Relaxed structures: Cmc21 BaMgF4(010) on Amm2 BaTiO3(010)

1 cell of BaMgF4(010) on 1 of BaTiO3(010), with [100] along [100]; the film is strained by −1.4% and −3.3% in the plane and +1.9% along its normal. The learned potential PET-MAD placed the film on the substrate, for up to three pairs of terminations. DFT then relaxed up to 6 Å on each side of the interface, with the rest of the substrate held and the rest of the film rigid, and the same atoms of each slab alone.

The interface (13 Ba, 24 F, 6 Mg, 21 O and 7 Ti atoms), relaxed in r2SCAN+rVV10:
71
Lattice="3.9716 0 0 0 5.6833 0 0 0 56" pbc="T T F"
O 1.984 1.417 7.409
Ba 0.003 0.006 8.468
O 3.967 3.015 8.566
Ti 1.995 2.628 8.651
O 1.982 4.432 9.952
O 1.986 1.513 10.071
O 3.968 0.065 11.401
Ti 1.992 5.599 11.398
Ba 0.003 2.854 11.451
O 1.986 4.354 12.815
O 1.986 1.513 12.861
Ba 0 0.007 14.255
Ti 1.986 2.783 14.255
O 0 2.919 14.255
O 1.986 1.513 15.649
O 1.986 4.354 15.695
O 0 0.078 17.089
Ba 0 2.849 17.089
Ti 1.986 5.625 17.089
O 1.986 1.513 18.529
O 1.986 4.354 18.483
Ba 0 0.007 19.923
Ti 1.986 2.783 19.923
O 0 2.919 19.923
O 1.992 1.519 21.295
O 1.997 4.344 21.417
Ba 3.955 2.87 22.695
O 0.048 0.073 22.774
Ti 1.904 5.621 22.814
O 2.001 1.545 24.07
O 2.015 4.498 24.315
Ti 1.946 2.742 25.389
O 0.035 3.022 25.465
Ba 3.968 0.073 25.995
O 2.01 1.641 26.797
F 0.022 4.027 28.329
F 0.022 0.945 28.774
Ba 2.008 2.437 29.238
Mg 0.022 5.136 29.947
F 2.008 5.132 30.081
F 0.022 3.438 30.952
F 0.022 0.58 31.558
F 2.008 2.291 32.427
Mg 0.023 2.301 32.531
Ba 2.008 5.308 33.368
F 0.022 3.772 33.753
F 0.023 1.15 34.11
F 2.009 3.991 35.681
F 2.008 0.929 36.038
Ba 0.023 2.469 36.41
Mg 2.01 5.139 37.261
F 0.023 5.124 37.372
F 2.008 3.404 38.199
F 2.009 0.562 38.851
F 0.023 2.283 39.677
Mg 2.009 2.297 39.789
Ba 0.023 5.31 40.638
F 2.008 3.772 41.011
F 2.009 1.15 41.368
F 0.023 3.991 42.939
F 0.022 0.929 43.296
Ba 2.009 2.469 43.668
Mg 0.024 5.146 44.513
F 2.009 5.13 44.639
F 0.022 3.458 45.526
F 0.023 0.649 46.042
F 2.007 2.319 46.987
Mg 0.023 2.318 47.154
Ba 2.006 5.291 47.727
F 0.022 3.839 48.302
F 0.022 1.027 48.597

The strained slab of Cmc21 BaMgF4(010) alone (6 Ba, 24 F and 6 Mg atoms), relaxed in r2SCAN+rVV10:
36
Lattice="3.9716 0 0 0 5.6833 0 0 0 33.6" pbc="T T F"
F 0.023 3.858 6.734
F 0.023 0.999 7.014
Ba 2.008 2.45 7.607
Mg 0.023 5.162 8.158
F 2.009 5.166 8.34
F 0.023 3.51 9.296
F 0.023 0.632 9.787
F 2.009 2.295 10.681
Mg 0.023 2.312 10.815
Ba 2.008 5.308 11.62
F 0.023 3.779 12.027
F 0.023 1.157 12.385
F 2.009 3.998 13.956
F 2.009 0.937 14.312
Ba 0.023 2.476 14.685
Mg 2.01 5.147 15.535
F 0.024 5.131 15.647
F 2.009 3.411 16.474
F 2.01 0.569 17.126
F 0.024 2.291 17.952
Mg 2.01 2.304 18.063
Ba 0.023 5.318 18.913
F 2.009 3.779 19.286
F 2.009 1.157 19.643
F 0.024 3.998 21.214
F 0.023 0.937 21.571
Ba 2.009 2.476 21.943
Mg 0.025 5.153 22.788
F 2.01 5.138 22.914
F 0.023 3.465 23.8
F 0.024 0.657 24.316
F 2.008 2.326 25.261
Mg 0.023 2.325 25.429
Ba 2.006 5.298 26.002
F 0.022 3.847 26.576
F 0.023 1.034 26.872
